Relaxed structures: P63/mmc GaSe(0001) on I-42d AgGaS2(110)

7 cells of GaSe(0001) on 2 of AgGaS2(110), with [1-100] along [1-11]; the film is strained by +0.9% and −3.2% in the plane and +0.8% along its normal. The learned potential PET-MAD placed the film on the substrate, for up to three pairs of terminations. DFT then relaxed up to 6 Å on each side of the interface, with the rest of the substrate held and the rest of the film rigid, and the same atoms of each slab alone.

The interface (22 Ag, 64 Ga, 44 S and 42 Se atoms), relaxed in r2SCAN+rVV10:
172
Lattice="6.56 0 0 -3.0938 12.75 0 0 0 60.48" pbc="T T F"
S 2.85 5.71 7.664
S 1.303 12.085 7.664
S 0.042 2.32 8.318
S -1.504 8.695 8.318
Ag 2.267 3.533 8.637
Ag 0.72 9.908 8.637
Ga 6.098 0.163 8.692
Ga 4.551 6.538 8.692
Ag 1.957 6.259 9.97
Ag 0.41 12.634 9.97
S -0.564 5.521 10.082
S -2.111 11.896 10.082
Ga 5.769 3.246 10.207
Ga 4.222 9.621 10.207
S 3.637 2.438 10.428
S 2.09 8.813 10.428
S 0.32 2.533 12.092
S -1.227 8.908 12.092
Ag 6.537 0.018 12.268
Ga 2.497 3.181 12.252
Ag 4.991 6.393 12.268
Ga 0.95 9.556 12.252
S 2.626 5.462 12.365
S 1.079 11.837 12.365
S 3.425 2.27 14.12
S 1.878 8.645 14.12
Ga 3.28 0 14.274
Ag -0.773 3.188 14.274
Ga 1.733 6.375 14.274
Ag -2.32 9.562 14.274
S -0.439 5.699 14.427
S -1.986 12.074 14.427
S 2.841 5.699 16.148
S 1.294 12.074 16.148
Ga 0 0 16.301
Ag 2.507 3.188 16.301
Ga -1.547 6.375 16.301
Ag 0.96 9.562 16.301
S 0.145 2.27 16.455
S -1.402 8.645 16.455
S -0.629 5.457 18.175
S -2.175 11.832 18.175
Ag 3.28 0 18.328
Ga -0.773 3.188 18.328
Ag 1.733 6.375 18.328
Ga -2.32 9.562 18.328
S 3.615 2.511 18.482
S 2.068 8.886 18.482
S 0.335 2.511 20.203
S -1.212 8.886 20.203
Ag 0 0 20.356
Ga 2.507 3.188 20.356
Ag -1.547 6.375 20.356
Ga 0.96 9.562 20.356
S 2.651 5.457 20.51
S 1.105 11.832 20.51
S 3.425 2.27 22.23
S 1.878 8.645 22.23
Ga 3.28 0 22.384
Ag -0.773 3.188 22.384
Ga 1.733 6.375 22.384
Ag -2.32 9.562 22.384
S -0.439 5.699 22.537
S -1.986 12.074 22.537
S 2.829 5.732 24.288
S 1.283 12.096 24.284
Ga 0.003 0.006 24.403
Ag 2.477 3.217 24.382
Ga -1.545 6.393 24.398
Ag 0.948 9.579 24.4
S 0.12 2.272 24.566
S -1.419 8.658 24.574
S -0.586 5.449 26.231
S -2.141 11.827 26.253
Ga 5.713 3.186 26.434
Ga 4.188 9.561 26.456
S 3.564 2.397 26.553
S 2.041 8.765 26.572
Ag 1.873 6.156 26.677
Ag 0.33 12.534 26.657
Ga 2.241 3.569 27.937
Ga 0.714 9.939 27.948
Ag 6.189 0.194 28.093
Ag 4.666 6.558 28.077
S 0.232 2.633 28.348
S -1.285 8.99 28.366
S 2.665 5.436 28.932
S 1.083 11.824 28.929
Se -2.197 11.569 31.839
Se 4.209 0.664 31.903
Se 0.957 2.458 31.892
Se 4.267 4.276 31.889
Se 0.973 6.106 31.896
Se 4.29 7.911 31.872
Se 1.051 9.727 31.878
Ga -1.122 9.732 33.034
Ga 2.208 11.555 33.033
Ga 2.037 0.618 33.055
Ga 5.357 2.461 33.078
Ga 2.098 4.278 33.052
Ga -1.174 6.094 33.072
Ga 2.136 7.904 33.065
Ga 2.038 0.623 35.485
Ga 5.351 2.449 35.496
Ga 2.093 4.27 35.482
Ga -1.164 6.091 35.492
Ga 2.147 7.911 35.49
Ga -1.109 9.734 35.476
Ga 2.2 11.553 35.475
Se 4.201 0.636 36.661
Se 0.947 2.458 36.661
Se 4.254 4.279 36.661
Se 1.001 6.101 36.661
Se 4.307 7.922 36.661
Se 1.054 9.743 36.661
Se -2.2 11.565 36.661
Se 2.043 0.624 39.951
Se 5.35 2.446 39.951
Se 2.096 4.267 39.951
Se -1.157 6.088 39.951
Se 2.15 7.91 39.951
Se -1.104 9.731 39.951
Se 2.203 11.553 39.951
Ga 4.206 0.634 41.129
Ga 0.953 2.456 41.129
Ga 4.259 4.277 41.129
Ga 1.006 6.099 41.129
Ga 4.312 7.92 41.129
Ga 1.059 9.741 41.129
Ga -2.194 11.563 41.129
Ga 4.209 0.628 43.561
Ga 0.956 2.449 43.561
Ga 4.262 4.271 43.561
Ga 1.009 6.092 43.561
Ga 4.315 7.914 43.561
Ga 1.062 9.735 43.561
Ga -2.191 11.557 43.561
Se 2.046 0.617 44.738
Se 5.353 2.439 44.738
Se 2.099 4.26 44.738
Se -1.154 6.081 44.738
Se 2.152 7.903 44.738
Se -1.101 9.724 44.738
Se 2.206 11.546 44.738
Se 4.198 0.634 48.027
Se 0.945 2.456 48.027
Se 4.252 4.277 48.027
Se 0.998 6.099 48.027
Se 4.305 7.92 48.027
Se 1.051 9.742 48.027
Se -2.202 11.563 48.027
Ga 2.036 0.625 49.202
Ga 5.342 2.446 49.202
Ga 2.089 4.268 49.202
Ga -1.164 6.089 49.202
Ga 2.142 7.91 49.202
Ga -1.111 9.732 49.202
Ga 2.195 11.553 49.202
Ga 2.037 0.627 51.639
Ga 5.344 2.449 51.639
Ga 2.09 4.27 51.639
Ga -1.163 6.091 51.639
Ga 2.144 7.913 51.639
Ga -1.11 9.734 51.639
Ga 2.197 11.556 51.639
Se 4.199 0.636 52.819
Se 0.945 2.458 52.819
Se 4.252 4.279 52.819
Se 0.998 6.1 52.819
Se 4.305 7.922 52.819
Se 1.051 9.743 52.819
Se -2.202 11.565 52.819

The strained slab of P63/mmc GaSe(0001) alone (42 Ga and 42 Se atoms), relaxed in r2SCAN+rVV10:
84
Lattice="6.56 0 0 -3.0938 12.75 0 0 0 34.56" pbc="T T F"
Se 4.201 0.637 6.806
Se 0.946 2.459 6.806
Se 4.253 4.28 6.805
Se 0.998 6.102 6.806
Se 4.305 7.923 6.805
Se 1.053 9.745 6.805
Se -2.2 11.565 6.806
Ga 2.038 0.626 7.985
Ga 5.343 2.448 7.984
Ga 2.09 4.269 7.985
Ga -1.164 6.091 7.985
Ga 2.142 7.912 7.985
Ga -1.11 9.732 7.985
Ga 2.197 11.554 7.985
Ga 2.044 0.626 10.421
Ga 5.35 2.447 10.421
Ga 2.096 4.268 10.421
Ga -1.157 6.09 10.421
Ga 2.15 7.911 10.421
Ga -1.103 9.732 10.421
Ga 2.203 11.554 10.421
Se 4.205 0.637 11.597
Se 0.952 2.458 11.597
Se 4.258 4.28 11.597
Se 1.005 6.101 11.597
Se 4.311 7.923 11.597
Se 1.058 9.744 11.597
Se -2.195 11.566 11.597
Se 2.047 0.625 14.887
Se 5.354 2.446 14.887
Se 2.101 4.268 14.887
Se -1.153 6.089 14.887
Se 2.154 7.91 14.887
Se -1.099 9.732 14.887
Se 2.207 11.553 14.887
Ga 4.21 0.635 16.065
Ga 0.957 2.456 16.065
Ga 4.263 4.278 16.065
Ga 1.01 6.099 16.065
Ga 4.317 7.921 16.065
Ga 1.063 9.742 16.065
Ga -2.19 11.563 16.065
Ga 4.213 0.629 18.497
Ga 0.96 2.45 18.497
Ga 4.266 4.271 18.497
Ga 1.013 6.093 18.497
Ga 4.32 7.914 18.497
Ga 1.066 9.736 18.497
Ga -2.187 11.557 18.497
Se 2.05 0.618 19.674
Se 5.357 2.439 19.674
Se 2.103 4.261 19.674
Se -1.15 6.082 19.674
Se 2.157 7.903 19.674
Se -1.097 9.725 19.674
Se 2.21 11.546 19.674
Se 4.202 0.635 22.963
Se 0.949 2.456 22.963
Se 4.256 4.278 22.963
Se 1.002 6.099 22.963
Se 4.309 7.921 22.963
Se 1.056 9.742 22.963
Se -2.198 11.564 22.963
Ga 2.04 0.625 24.138
Ga 5.347 2.447 24.138
Ga 2.093 4.268 24.138
Ga -1.16 6.09 24.138
Ga 2.146 7.911 24.138
Ga -1.107 9.732 24.138
Ga 2.2 11.554 24.138
Ga 2.041 0.628 26.575
Ga 5.348 2.449 26.575
Ga 2.095 4.271 26.575
Ga -1.159 6.092 26.575
Ga 2.148 7.913 26.575
Ga -1.106 9.735 26.575
Ga 2.201 11.556 26.575
Se 4.203 0.637 27.755
Se 0.949 2.458 27.755
Se 4.256 4.28 27.755
Se 1.002 6.101 27.755
Se 4.309 7.923 27.755
Se 1.056 9.744 27.755
Se -2.198 11.565 27.755
